Relaxed point defects in TeCu2S3 (Cc)

Each is one defect in a periodic cell, named by the atoms that it adds and removes. Nearby atoms may have rearranged, and its site needn't be the most stable one. Unless it was free, the lattice is the bulk crystal's, which may come from another functional.

S in place of one Cu atom (Cu15S25Te8, charge +2, atomic moments summing to 0.8 μB), loosely relaxed in r2SCAN+rVV10:
48
Lattice="-5.7183 -5.4606 6.6145 -5.7183 5.4606 6.6145 -7.0237 -5.4606 -7.0576" pbc="T T T"
S -9.343 -4.814 -3.483
Cu -8.179 -2.856 -3.332
S -6.089 -3.053 -2.503
Te -9.149 -3.947 -0.485
Cu -12.51 -2.827 -0.266
Cu -3.199 -0.642 -0.252
Cu -9.358 -7.958 -0.234
S -10.384 -5.904 -0.224
Cu -6.005 -2.565 -0.233
Cu -9.562 -0.616 -0.241
S -7.311 -0.662 0.036
S -0.954 -0.746 0.177
S -13.086 -6.401 0.265
S -13.792 -4.517 0.822
S -7.188 -4.284 0.895
S -10.544 -2.397 0.854
S -4.065 -2.402 0.973
Te -10.718 -6.806 2.717
Te -13.881 -1.393 2.759
Te -7.565 -1.459 2.855
Cu -10.862 0.641 2.915
Cu -14.072 -4.794 3.106
Cu -10.651 -2.806 3.131
Cu -4.559 0.667 3.096
Cu -7.598 -4.784 3.199
Cu -4.211 -2.809 3.219
Cu -7.422 2.611 3.241
S -8.64 0.652 3.327
S -11.806 -4.778 3.354
S -5.39 -4.719 3.64
S -5.509 -1.153 4.036
S -8.694 -6.574 4.084
S -15.107 -6.536 4.116
S -15.073 -3.017 4.113
S -11.862 -1.063 4.07
S -8.685 -3.059 4.319
S -5.531 2.248 4.49
Te -5.579 -4.187 6.238
Te -12.022 -3.997 6.176
Te -8.841 1.355 6.17
Cu -12.139 -0.653 6.366
Cu -8.873 -2.609 6.528
S -9.932 -0.616 6.881
S -16.346 -4.269 7.245
S -9.979 -4.386 7.443
S -13.118 -2.365 7.591
S -7.226 -2.43 8.097
Te -10.093 -1.501 9.859

Cu in place of one S atom (Cu17S23Te8, charge +1), loosely relaxed in r2SCAN+rVV10:
48
Lattice="-5.7183 -5.4606 6.6145 -5.7183 5.4606 6.6145 -7.0237 -5.4606 -7.0576" pbc="T T T"
Cu -8.15 -2.782 -3.647
S -9.355 -4.77 -3.406
S -6.306 -2.974 -2.284
Cu -9.544 -0.85 -0.616
Cu -9.141 -7.686 -0.47
Te -9.374 -3.957 -0.533
Te -12.079 -9.59 -0.296
Cu -12.574 -2.619 -0.314
Cu -3.079 -0.5 -0.193
S -10.565 -5.979 -0.062
Cu -6.208 -2.484 -0.013
S -7.423 -0.533 0.104
S -0.844 -0.597 0.284
S -13.585 -7.907 0.73
S -7.369 -4.332 0.81
S -10.6 -2.304 0.846
S -4.163 -2.284 1.013
Cu -10.219 0.797 1.307
Te -14.052 -1.399 2.67
Te -10.815 -6.921 2.842
Cu -14.104 -4.742 2.903
Te -7.647 -1.49 2.955
Cu -7.756 -4.757 3.114
Cu -10.622 -2.846 3.071
S -8.899 0.769 3.097
Cu -4.564 0.673 3.213
S -11.862 -4.803 3.272
Cu -4.379 -2.79 3.274
Cu -7.535 2.632 3.255
S -5.556 -4.74 3.628
S -15.166 -6.551 3.763
Cu -10.986 0.611 3.815
S -8.755 -6.542 4.13
S -15.191 -3.071 4.088
S -12.019 -1.292 4.101
S -5.621 -1.069 4.238
S -8.743 -3.076 4.371
S -5.587 2.367 4.446
Te -11.941 -3.985 6.184
Te -8.732 1.456 6.315
Cu -12.032 -0.622 6.379
Cu -5.791 -0.66 6.537
Cu -8.554 -2.645 6.682
S -9.781 -0.672 6.739
S -9.914 -4.31 7.544
S -13.139 -2.346 7.552
S -6.757 1.108 7.664
Te -10.311 -1.372 9.655

Cu in place of one S atom (Cu17S23Te8, charge +3), loosely relaxed in r2SCAN+rVV10:
48
Lattice="-5.7183 -5.4606 6.6145 -5.7183 5.4606 6.6145 -7.0237 -5.4606 -7.0576" pbc="T T T"
Cu -8.082 -2.951 -3.582
S -9.304 -4.883 -3.372
S -6.269 -3.455 -2.191
Cu -9.847 -8.001 -0.541
Te -9.478 -3.967 -0.54
Cu -9.709 -0.745 -0.473
Cu -12.378 -2.655 -0.405
Cu -12.741 -6.23 -0.312
S -7.453 -0.883 -0.105
Cu -3.176 -0.635 -0.01
Cu -6.148 -2.716 0.099
S -0.956 -0.711 0.18
S -10.491 -6.102 0.256
S -13.602 -4.372 0.701
S -7.453 -4.558 0.813
S -10.543 -2.388 0.917
S -4.146 -2.408 1.011
Cu -8.87 -6.215 1.82
Te -13.913 -1.423 2.614
Cu -10.883 0.867 2.794
Cu -13.896 -4.793 2.982
Te -7.35 -1.372 2.987
Cu -4.456 0.603 3.06
S -8.566 0.72 3.055
Te -11.072 -7.042 3.215
Cu -10.537 -2.81 3.167
Cu -7.514 -4.753 3.26
Cu -4.23 -2.742 3.287
S -5.317 -4.791 3.514
S -11.805 -4.514 3.809
S -11.774 -1.054 3.832
S -15.022 -6.591 3.876
Cu -7.502 2.44 3.901
S -8.668 -6.624 4.048
S -15.034 -3.052 4.016
S -8.585 -3.026 4.286
S -5.421 -1.062 4.384
S -5.35 2.331 4.421
Cu -11.834 -0.001 5.816
Te -12.222 -4.225 6.293
Te -5.713 -4.034 6.346
Te -8.562 1.37 6.393
Cu -8.726 -2.634 6.541
S -9.839 -0.625 6.662
S -16.335 -4.362 7.125
S -10.022 -4.337 7.392
S -6.817 -2.472 7.833
Te -10.024 -1.426 9.615

Cu in place of one S atom (Cu17S23Te8, charge -1), relaxed in r2SCAN+rVV10:
48
Lattice="-5.7183 -5.4606 6.6145 -5.7183 5.4606 6.6145 -7.0237 -5.4606 -7.0576" pbc="T T T"
Te -8.025 -6.535 -4.409
S -9.315 -4.7 -3.556
S -6.331 -2.999 -2.335
Cu -9.229 -7.831 -0.657
Cu -9.576 -0.827 -0.735
Te -9.317 -4.03 -0.572
Cu -12.739 -2.54 -0.366
Cu -3.405 -0.706 -0.211
S -10.505 -6.016 -0.103
Cu -6.295 -2.522 -0.074
Te -11.15 -9.428 0.089
S -7.464 -0.536 0.055
S -1.212 -0.628 0.214
S -13.417 -8.111 0.488
S -10.716 -2.235 0.753
S -7.371 -4.367 0.882
S -4.333 -2.444 1.074
Cu -10.28 -0.227 1.716
Cu -13.793 -8.23 2.719
Te -10.86 -6.924 2.764
Cu -14.057 -4.728 2.924
Cu -10.669 -2.655 3.045
Te -7.501 -1.46 3.003
Cu -7.736 -4.825 3.179
S -11.806 -4.748 3.215
S -8.819 0.661 3.216
Cu -4.534 0.74 3.159
Cu -7.561 2.621 3.171
Cu -4.406 -2.844 3.384
S -15.114 -6.582 3.662
S -15.044 -2.894 3.764
S -5.603 -4.701 3.955
Cu -10.919 0.595 4.024
S -8.823 -6.597 4.135
S -8.74 -3.061 4.297
S -12.009 -1.278 4.311
S -5.491 -1.026 4.28
S -5.618 2.375 4.427
Te -12.018 -3.957 6.109
Te -8.739 1.423 6.384
Cu -11.938 -0.66 6.54
Cu -8.49 -2.752 6.614
Cu -5.753 -0.693 6.576
S -9.665 -0.747 6.886
S -9.98 -4.312 7.485
S -13.232 -2.374 7.52
S -6.726 1.055 7.654
Te -10.394 -1.242 9.731

Cu in place of one S atom (Cu17S23Te8, charge -3), relaxed in r2SCAN+rVV10:
48
Lattice="-5.7183 -5.4606 6.6145 -5.7183 5.4606 6.6145 -7.0237 -5.4606 -7.0576" pbc="T T T"
Cu -8.058 -2.825 -3.495
S -9.175 -4.815 -3.239
S -6.087 -3.151 -2.422
Te -9.779 -3.677 -0.589
Cu -12.37 -2.684 -0.417
Cu -9.639 -0.816 -0.422
Cu -6.096 -2.62 -0.193
S -10.464 -6.075 -0.02
S -7.404 -0.743 0.011
Cu -3.234 -0.608 0.031
S -0.964 -0.73 0.245
S -7.436 -4.357 0.835
S -13.762 -7.85 0.857
Cu -8.36 -6.394 1.093
S -4.186 -2.447 1.058
S -10.669 -2.333 1.169
Te -7.545 -1.386 2.395
Te -13.794 -1.392 2.792
Cu -10.775 0.685 2.785
Cu -13.949 -4.886 2.867
Te -10.701 -6.78 2.96
Cu -7.682 -4.921 3.125
Cu -4.35 0.643 3.209
S -8.582 0.577 3.342
Cu -4.26 -2.83 3.365
S -5.398 -4.865 3.514
Cu -10.685 -2.992 3.587
S -11.866 -4.856 3.79
S -15.111 -6.593 3.894
S -15.015 -3.133 4.014
S -11.741 -1.043 4.048
S -5.433 -1.11 4.245
S -8.669 -6.651 4.298
S -8.576 -3.122 4.303
S -5.544 2.296 4.396
Te -5.868 -3.993 6.309
Cu -15.186 -2.675 6.25
Te -8.706 1.368 6.3
Cu -11.936 -0.559 6.352
Cu -8.532 -2.948 6.531
Cu -5.659 -0.863 6.52
S -9.717 -0.724 6.72
S -16.358 -4.366 7.129
Te -12.72 -2.975 7.14
S -9.976 -4.337 7.562
S -6.63 1.041 7.652
Te -10.207 -1.549 9.522
Cu -13.196 -2.788 9.656

Cu in place of one S atom (Cu17S23Te8, charge -2, atomic moments summing to 0.7 μB), relaxed in r2SCAN+rVV10:
48
Lattice="-5.7183 -5.4606 6.6145 -5.7183 5.4606 6.6145 -7.0237 -5.4606 -7.0576" pbc="T T T"
Te -7.998 -6.471 -4.513
S -9.321 -4.707 -3.563
S -6.333 -3.051 -2.306
Cu -9.597 -0.772 -0.701
Te -9.448 -4.031 -0.542
Cu -12.723 -2.508 -0.382
Cu -3.433 -0.698 -0.269
S -10.461 -6.146 -0.115
Cu -6.253 -2.539 -0.055
S -7.458 -0.588 0.096
S -1.224 -0.595 0.129
S -10.704 -2.219 0.798
S -7.438 -4.329 0.855
S -4.312 -2.422 1.105
Cu -10.211 -0.169 1.747
Cu -13.769 -8.237 2.707
Te -10.949 -6.996 2.726
Cu -14.046 -4.726 2.919
Te -7.488 -1.48 3.031
Cu -7.773 -4.834 3.145
Cu -10.674 -2.667 3.08
Cu -4.535 0.755 3.07
S -11.798 -4.783 3.238
S -8.78 0.657 3.306
Cu -7.557 2.623 3.257
Cu -4.387 -2.869 3.42
S -15.087 -6.576 3.702
S -15.016 -2.894 3.759
S -5.614 -4.727 3.884
S -8.865 -6.604 4.094
Cu -10.89 0.547 4.077
S -8.745 -3.068 4.32
S -12.033 -1.298 4.318
S -5.458 -1.014 4.27
S -5.573 2.385 4.424
Cu -14.788 -2.502 5.95
Te -12.167 -3.953 6.096
Te -8.682 1.495 6.392
Cu -11.971 -0.607 6.533
Te -16.736 -4.047 6.598
Cu -5.713 -0.737 6.594
Cu -8.638 -2.66 6.665
S -9.724 -0.633 6.888
S -10.032 -4.311 7.411
S -6.569 -2.585 7.542
S -13.172 -2.334 7.613
S -6.677 1.06 7.646
Te -10.31 -1.258 9.71

Cu in place of one S atom (Cu17S23Te8, charge -4, atomic moments summing to 0.8 μB), relaxed in r2SCAN+rVV10:
48
Lattice="-5.7183 -5.4606 6.6145 -5.7183 5.4606 6.6145 -7.0237 -5.4606 -7.0576" pbc="T T T"
Cu -8.056 -2.831 -3.486
S -9.189 -4.81 -3.252
S -6.065 -3.132 -2.442
Te -9.872 -3.707 -0.668
Cu -12.404 -2.697 -0.374
Cu -9.594 -0.789 -0.407
Cu -6.096 -2.63 -0.207
S -10.487 -6.049 -0.071
S -7.366 -0.717 0.002
Cu -3.184 -0.643 0.076
S -0.928 -0.731 0.246
S -13.757 -7.837 0.87
S -7.336 -4.372 0.882
Cu -8.38 -6.355 1.107
S -4.177 -2.447 1.069
S -10.632 -2.325 1.158
Te -7.549 -1.409 2.37
Te -13.788 -1.39 2.792
Cu -10.78 0.674 2.781
Te -10.65 -6.753 2.932
Cu -13.961 -4.895 2.865
Cu -7.674 -4.927 3.138
Cu -7.519 2.658 3.073
Cu -4.389 0.67 3.204
S -8.586 0.553 3.339
Cu -4.268 -2.849 3.355
S -5.379 -4.887 3.582
Cu -10.684 -2.972 3.56
S -11.861 -4.844 3.756
S -15.101 -6.606 3.917
S -15.02 -3.133 4
S -11.744 -1.034 4.063
S -5.452 -1.118 4.221
S -8.674 -6.641 4.335
S -8.578 -3.122 4.298
S -5.603 2.308 4.388
Cu -15.172 -2.658 6.247
Te -5.856 -3.975 6.314
Te -8.75 1.355 6.284
Cu -11.915 -0.566 6.371
Cu -8.53 -2.944 6.53
Cu -5.682 -0.852 6.501
S -9.693 -0.766 6.73
S -16.358 -4.352 7.13
Te -12.757 -2.948 7.159
S -9.953 -4.363 7.548
S -6.654 1.043 7.643
Te -10.231 -1.577 9.531

Cu in place of one Te atom (Cu17S24Te7, charge -3), loosely relaxed in r2SCAN+rVV10:
48
Lattice="-5.7183 -5.4606 6.6145 -5.7183 5.4606 6.6145 -7.0237 -5.4606 -7.0576" pbc="T T T"
Te -8.344 -6.6 -3.623
Cu -8.184 -2.83 -3.44
S -9.382 -4.575 -2.653
S -6.139 -3.004 -2.465
Te -12.599 -9.464 -0.562
Cu -9.531 -0.677 -0.396
Cu -9.454 -4.357 -0.306
Cu -12.539 -2.56 -0.274
Cu -6.131 -2.742 -0.2
Cu -3.187 -0.644 -0.178
S -10.638 -6.238 -0.015
S -7.297 -0.734 0.007
S -0.974 -0.621 0.346
S -10.46 -2.524 0.554
S -7.428 -4.381 0.684
S -13.842 -7.913 0.879
S -4.207 -2.375 1.076
Te -10.641 -6.805 2.549
Cu -14.004 -4.748 2.804
Cu -10.48 -2.806 2.798
Te -7.798 -1.545 2.809
Cu -7.679 -4.682 2.969
Cu -10.905 0.665 3.102
S -11.759 -4.771 3.198
Cu -7.464 2.68 3.182
Cu -4.278 -2.771 3.375
S -8.647 0.664 3.362
Cu -4.433 0.653 3.455
S -5.433 -4.76 3.599
S -15.045 -6.456 3.919
S -11.863 -1.173 4.037
S -8.654 -6.502 4.132
S -15.041 -3.102 4.101
S -5.601 -1.123 4.268
S -8.741 -3.141 4.371
S -5.555 2.432 4.456
Te -11.876 -4.117 6.258
Te -8.771 1.455 6.291
Cu -15.105 -2.67 6.397
Cu -12.05 -0.657 6.412
Cu -5.797 -0.784 6.534
Cu -8.686 -2.66 6.645
S -9.818 -0.651 6.767
S -16.319 -4.454 7.36
S -13.103 -2.382 7.5
S -6.724 1.113 7.585
S -9.885 -4.379 7.683
Te -10.109 -1.38 9.71

Cu in place of one Te atom (Cu17S24Te7, charge -2, atomic moments summing to 0.9 μB), loosely relaxed in r2SCAN+rVV10:
48
Lattice="-5.7183 -5.4606 6.6145 -5.7183 5.4606 6.6145 -7.0237 -5.4606 -7.0576" pbc="T T T"
Te -8.383 -6.61 -3.634
Cu -8.163 -2.805 -3.483
S -9.363 -4.555 -2.686
S -6.142 -3.015 -2.451
Te -12.596 -9.495 -0.556
Cu -9.545 -0.677 -0.376
Cu -9.502 -4.393 -0.272
Cu -12.48 -2.596 -0.304
Cu -6.177 -2.706 -0.175
Cu -3.168 -0.654 -0.166
S -10.643 -6.293 -0.03
S -7.312 -0.687 0.019
S -0.946 -0.671 0.342
S -10.42 -2.541 0.591
S -7.474 -4.341 0.683
S -4.223 -2.382 1.05
Te -10.636 -6.83 2.633
Cu -13.982 -4.781 2.807
Cu -10.505 -2.81 2.836
Te -7.682 -1.489 2.862
Cu -7.661 -4.694 2.968
Cu -10.901 0.657 3.105
S -11.749 -4.788 3.23
Cu -7.472 2.68 3.191
Cu -4.258 -2.789 3.341
S -8.64 0.666 3.382
Cu -4.426 0.672 3.434
S -5.445 -4.757 3.568
S -15.052 -6.462 3.931
S -11.888 -1.171 4.02
S -8.648 -6.486 4.135
S -15.037 -3.129 4.086
S -8.733 -3.096 4.342
S -5.568 -1.128 4.261
S -5.556 2.429 4.441
Te -11.884 -4.074 6.251
Te -8.759 1.453 6.3
Cu -15.082 -2.706 6.371
Cu -12.11 -0.608 6.364
Cu -5.806 -0.782 6.539
Cu -8.735 -2.631 6.638
S -9.872 -0.624 6.779
S -16.325 -4.45 7.381
S -13.107 -2.375 7.511
S -6.706 1.101 7.59
S -9.886 -4.386 7.665
S -6.828 -2.452 7.894
Te -10.103 -1.377 9.711

Te in place of one Cu atom (Cu15S24Te9, charge +3), relaxed in r2SCAN+rVV10:
48
Lattice="-5.7183 -5.4606 6.6145 -5.7183 5.4606 6.6145 -7.0237 -5.4606 -7.0576" pbc="T T T"
Cu -8.062 -2.846 -3.497
S -9.296 -4.741 -3.325
S -6.074 -3.114 -2.447
Te -9.392 -3.755 -0.439
Cu -12.57 -2.609 -0.274
Cu -9.578 -0.731 -0.337
Cu -9.467 -8.093 -0.189
S -10.703 -6.157 -0.23
Cu -6.228 -2.677 -0.174
Cu -3.253 -0.63 -0.123
S -7.318 -0.644 0.063
S -1.013 -0.628 0.285
S -13.837 -7.904 0.87
S -7.453 -4.369 0.858
S -13.853 -4.143 0.887
S -4.238 -2.409 0.954
S -10.647 -2.316 0.986
Te -7.683 -1.496 2.819
Te -13.872 -1.343 2.826
Te -10.615 -6.885 2.887
Cu -10.823 0.584 2.975
Cu -13.982 -4.785 3.081
Cu -7.635 -4.79 3.203
Cu -4.103 -3.021 3.192
Cu -4.487 0.706 3.155
Cu -7.411 2.619 3.239
S -11.741 -4.815 3.323
Cu -10.588 -2.837 3.269
S -8.596 0.633 3.396
S -5.394 -4.852 3.55
S -5.386 -1.265 3.728
S -15.042 -6.56 3.972
S -15.032 -3.042 4.143
S -11.85 -1.09 4.141
S -8.633 -6.585 4.221
S -8.617 -3.072 4.426
S -5.505 2.321 4.516
Te -12.013 -3.995 6.199
Te -5.516 -4.198 6.273
Te -8.811 1.413 6.267
Cu -12.162 -0.66 6.43
Te -6.035 -0.626 6.359
Cu -8.72 -2.559 6.694
S -9.922 -0.61 6.858
S -16.324 -4.417 7.303
S -9.966 -4.315 7.499
S -13.203 -2.355 7.594
Te -10.05 -1.517 9.74

Te in place of one Cu atom (Cu15S24Te9, charge +1), loosely relaxed in r2SCAN+rVV10:
48
Lattice="-5.7183 -5.4606 6.6145 -5.7183 5.4606 6.6145 -7.0237 -5.4606 -7.0576" pbc="T T T"
S -9.376 -4.817 -3.402
Cu -8.144 -2.902 -3.317
S -6.089 -3.051 -2.406
Te -9.146 -3.937 -0.436
Cu -9.587 -0.579 -0.311
Cu -9.429 -7.918 -0.157
S -10.497 -5.893 -0.172
Cu -12.54 -2.701 -0.246
Cu -3.245 -0.658 -0.17
Cu -6.047 -2.565 -0.133
S -7.341 -0.652 0.031
S -1 -0.725 0.221
S -10.546 -2.362 0.85
S -13.675 -4.325 0.924
S -4.045 -2.497 0.906
S -7.208 -4.271 0.958
Te -10.686 -6.841 2.819
Te -7.779 -1.463 2.754
Te -13.956 -1.415 2.777
Cu -10.901 0.662 2.981
Cu -14.019 -4.829 3.143
Cu -4.117 -2.951 3.136
Cu -10.618 -2.781 3.114
Cu -4.569 0.731 3.086
Cu -7.58 -4.775 3.26
Cu -7.418 2.624 3.259
S -11.749 -4.791 3.413
S -8.675 0.685 3.356
S -5.357 -4.795 3.681
S -5.493 -1.232 3.668
S -15.102 -6.581 4.056
S -11.903 -1.067 4.067
S -8.667 -6.573 4.159
S -15.079 -3.061 4.171
S -8.679 -3.058 4.359
S -5.512 2.295 4.502
Te -12.055 -3.967 6.194
Te -8.512 1.25 6.271
Te -5.616 -4.126 6.399
Te -6.208 -0.953 6.404
Cu -12.136 -0.614 6.377
Cu -8.805 -2.585 6.587
S -9.914 -0.606 6.871
S -16.344 -4.283 7.309
S -10.003 -4.367 7.432
S -13.155 -2.313 7.61
S -7.06 -2.596 8.081
Te -10.095 -1.49 9.769

Te in place of one Cu atom (Cu15S24Te9, charge +2, atomic moments summing to 0.8 μB), loosely relaxed in r2SCAN+rVV10:
48
Lattice="-5.7183 -5.4606 6.6145 -5.7183 5.4606 6.6145 -7.0237 -5.4606 -7.0576" pbc="T T T"
Cu -8.136 -2.928 -3.362
S -9.349 -4.835 -3.305
S -6.096 -3.067 -2.414
Te -9.323 -3.835 -0.429
S -10.695 -6.114 -0.254
Cu -9.578 -0.605 -0.305
Cu -9.442 -8.028 -0.155
Cu -12.587 -2.678 -0.224
Cu -6.146 -2.623 -0.146
Cu -3.246 -0.625 -0.138
S -7.317 -0.631 0.052
S -1.025 -0.705 0.296
S -13.775 -4.301 0.871
S -7.353 -4.332 0.885
S -4.15 -2.448 0.934
S -10.608 -2.323 0.927
S -13.901 -7.969 1.019
Te -7.792 -1.453 2.739
Te -13.913 -1.413 2.814
Te -10.662 -6.849 2.86
Cu -10.89 0.647 2.983
Cu -14.022 -4.828 3.075
Cu -4.5 0.79 3.08
Cu -7.627 -4.788 3.207
Cu -4.108 -3.017 3.18
Cu -10.584 -2.806 3.217
Cu -7.414 2.626 3.251
S -11.758 -4.79 3.355
S -8.655 0.675 3.369
S -5.412 -1.205 3.534
S -5.401 -4.817 3.661
S -15.076 -6.58 4.032
S -11.87 -1.074 4.109
S -8.664 -6.579 4.198
S -15.059 -3.09 4.172
S -8.612 -3.052 4.397
S -5.504 2.321 4.515
Te -5.944 -0.928 6.112
Te -12.023 -3.957 6.196
Te -8.632 1.363 6.321
Cu -12.087 -0.63 6.411
Te -5.677 -4.101 6.46
Cu -8.662 -2.555 6.657
S -9.861 -0.613 6.858
S -16.368 -4.342 7.324
S -9.952 -4.298 7.438
S -13.171 -2.314 7.6
Te -10.077 -1.47 9.772
